Relaxed structures: Pm-3m RuAl(110) on P4/mmm NbIr(110)

6 cells of RuAl(110) on 5 of NbIr(110), with [1-10] along [1-1-2]; the film is strained by +4.1% and −0.8% in the plane and −0.8% along its normal. The learned potential PET-MAD placed the film on the substrate, for up to three pairs of terminations. DFT then relaxed up to 6 Å on each side of the interface, with the rest of the substrate held and the rest of the film rigid, and the same atoms of each slab alone.

The interface (36 Al, 30 Ir, 30 Nb and 36 Ru atoms), relaxed in r2SCAN+rVV10:
132
Lattice="-7.714 4.0346 0 -3.857 -8.0692 0 0 0 35.84" pbc="T T F"
Nb -7.711 -6.048 6.521
Nb -3.854 -6.048 6.521
Nb -7.711 -2.013 6.521
Nb -3.854 -2.013 6.521
Nb -7.711 2.021 6.521
Ir -9.642 -4.032 6.624
Ir -5.785 -4.032 6.624
Ir -1.928 -4.032 6.624
Ir -5.785 0.002 6.624
Ir -1.928 0.002 6.624
Nb -3.855 -8.065 8.57
Ir -5.788 -6.05 8.551
Nb -7.712 -4.031 8.57
Nb -3.855 -4.031 8.57
Ir -9.645 -2.016 8.551
Ir -5.788 -2.016 8.551
Ir -1.931 -2.016 8.551
Nb -7.712 0.004 8.57
Nb -3.855 0.004 8.57
Ir -5.788 2.019 8.551
Nb -7.717 -6.048 10.588
Nb -3.86 -6.048 10.588
Ir -9.645 -4.033 10.598
Ir -5.788 -4.033 10.598
Ir -1.931 -4.033 10.598
Nb -7.717 -2.014 10.588
Nb -3.86 -2.014 10.588
Ir -5.788 0.002 10.598
Ir -1.931 0.002 10.598
Nb -7.717 2.021 10.588
Ir -5.785 -6.05 12.63
Nb -3.86 -4.079 12.566
Ir -9.64 -2.028 12.616
Ir -5.79 -2.009 12.599
Ir -1.929 -2.022 12.598
Nb -7.716 0.002 12.629
Nb -3.857 0.049 12.566
Ir -5.79 2.032 12.615
Nb -7.723 -4.013 12.656
Nb -7.708 4.016 12.656
Nb -3.86 -2.013 14.439
Nb -3.852 -6.168 14.614
Nb -7.719 -5.934 14.611
Ir -1.966 -4.076 14.634
Ir -5.758 -4.024 14.65
Ir -5.755 0.046 14.634
Ir -1.959 -0.007 14.649
Nb -7.742 1.986 14.646
Ir -9.643 -4.033 14.697
Nb -7.69 -1.979 14.651
Nb -3.896 -4.151 16.631
Ir -2.168 -2.103 16.57
Ir -9.697 -2.045 16.646
Ir -5.551 -1.926 16.572
Nb -3.826 0.126 16.629
Ir -5.73 2.05 16.645
Ir -5.783 -6.052 16.714
Nb -7.718 0.018 16.689
Nb -7.549 -3.798 16.824
Nb -0.168 -0.239 16.826
Ru -2.479 -4.222 18.724
Ru -5.244 0.182 18.724
Ru -3.788 -6.877 18.798
Ru -7.788 -5.236 18.794
Al -3.859 -2.018 18.798
Ru -6.517 -2.409 18.915
Ru -1.202 -1.636 18.917
Al -5.264 -4.715 18.986
Al -9.006 -2.644 19.017
Al -2.455 0.67 18.986
Al -6.428 2.632 19.017
Al -7.718 -0.008 19.291
Ru -4.508 -3.357 20.946
Ru -3.212 -0.688 20.947
Ru -5.788 -6.057 21.02
Al -3.211 -5.656 21.009
Ru -9.645 -4.04 20.994
Al -7.095 -3.768 21.008
Al -1.942 -3.016 21.044
Al -5.778 -1.028 21.043
Al -0.624 -0.277 21.009
Al -4.509 1.612 21.007
Ru -8.366 -1.397 21.119
Ru -7.068 1.385 21.118
Ru -3.865 -7.048 23.1
Ru -7.711 -5.067 23.1
Al -5.14 -4.693 23.095
Ru -2.574 -4.371 23.112
Al -9.011 -2.733 23.146
Ru -6.427 -2.375 23.108
Al -3.86 -2.023 23.081
Ru -1.293 -1.67 23.108
Al -7.716 -0.005 23.148
Ru -5.144 0.325 23.112
Al -2.579 0.649 23.095
Al -6.423 2.721 23.145
Ru -5.788 -6.057 25.206
Al -3.218 -5.721 25.19
Ru -9.645 -4.04 25.206
Al -7.075 -3.704 25.19
Ru -4.502 -3.367 25.206
Al -1.932 -3.032 25.19
Ru -8.359 -1.35 25.206
Al -5.789 -1.014 25.19
Ru -3.217 -0.678 25.206
Al -0.646 -0.342 25.19
Ru -7.074 1.34 25.206
Al -4.503 1.675 25.19
Ru -3.859 -7.066 27.257
Ru -7.716 -5.048 27.257
Al -5.145 -4.712 27.284
Ru -2.573 -4.376 27.257
Al -9.002 -2.695 27.284
Ru -6.43 -2.359 27.257
Al -3.859 -2.022 27.284
Ru -1.288 -1.686 27.257
Al -7.716 -0.005 27.284
Ru -5.145 0.331 27.257
Al -2.574 0.667 27.284
Al -6.431 2.685 27.284
Ru -5.785 -6.055 29.326
Al -3.216 -5.719 29.314
Ru -9.642 -4.038 29.326
Al -7.073 -3.701 29.314
Ru -4.5 -3.365 29.326
Al -1.93 -3.029 29.314
Ru -8.357 -1.348 29.326
Al -5.787 -1.012 29.314
Ru -3.214 -0.676 29.326
Al -0.644 -0.339 29.314
Ru -7.071 1.342 29.326
Al -4.501 1.678 29.314

The strained slab of Pm-3m RuAl(110) alone (36 Al and 36 Ru atoms), relaxed in r2SCAN+rVV10:
72
Lattice="-7.714 4.0346 0 -3.857 -8.0692 0 0 0 24" pbc="T T F"
Ru -3.857 -7.071 6.817
Ru -7.714 -5.053 6.817
Al -5.142 -4.717 6.811
Ru -2.571 -4.381 6.817
Al -8.999 -2.7 6.811
Ru -6.428 -2.364 6.817
Al -3.857 -2.027 6.811
Ru -1.285 -1.691 6.817
Al -7.714 -0.01 6.811
Ru -5.142 0.326 6.817
Al -2.571 0.662 6.811
Al -6.428 2.68 6.811
Ru -5.785 -6.062 8.885
Al -3.214 -5.726 8.874
Ru -9.642 -4.045 8.885
Al -7.071 -3.708 8.874
Ru -4.5 -3.372 8.885
Al -1.928 -3.036 8.874
Ru -8.357 -1.355 8.885
Al -5.785 -1.019 8.874
Ru -3.214 -0.683 8.885
Al -0.643 -0.346 8.874
Ru -7.071 1.335 8.885
Al -4.5 1.671 8.874
Ru -3.858 -7.071 10.956
Ru -7.715 -5.053 10.956
Al -5.143 -4.717 10.956
Ru -2.572 -4.381 10.956
Al -9 -2.7 10.956
Ru -6.429 -2.364 10.956
Al -3.858 -2.027 10.956
Ru -1.286 -1.691 10.956
Al -7.715 -0.01 10.956
Ru -5.143 0.326 10.956
Al -2.572 0.662 10.956
Al -6.429 2.68 10.956
Ru -5.786 -6.062 13.047
Al -3.216 -5.726 13.031
Ru -9.643 -4.045 13.047
Al -7.073 -3.709 13.031
Ru -4.5 -3.372 13.047
Al -1.93 -3.037 13.031
Ru -8.357 -1.355 13.047
Al -5.787 -1.019 13.031
Ru -3.215 -0.683 13.047
Al -0.644 -0.347 13.031
Ru -7.072 1.335 13.047
Al -4.501 1.671 13.031
Ru -3.857 -7.071 15.098
Ru -7.714 -5.053 15.098
Al -5.143 -4.717 15.125
Ru -2.571 -4.381 15.098
Al -9 -2.7 15.125
Ru -6.428 -2.364 15.098
Al -3.857 -2.027 15.125
Ru -1.286 -1.691 15.098
Al -7.714 -0.01 15.125
Ru -5.143 0.326 15.098
Al -2.572 0.662 15.125
Al -6.429 2.68 15.125
Ru -5.783 -6.06 17.166
Al -3.214 -5.724 17.154
Ru -9.64 -4.043 17.166
Al -7.071 -3.706 17.154
Ru -4.498 -3.37 17.166
Al -1.928 -3.034 17.154
Ru -8.355 -1.353 17.166
Al -5.785 -1.017 17.154
Ru -3.212 -0.68 17.166
Al -0.642 -0.344 17.154
Ru -7.069 1.337 17.166
Al -4.499 1.673 17.154
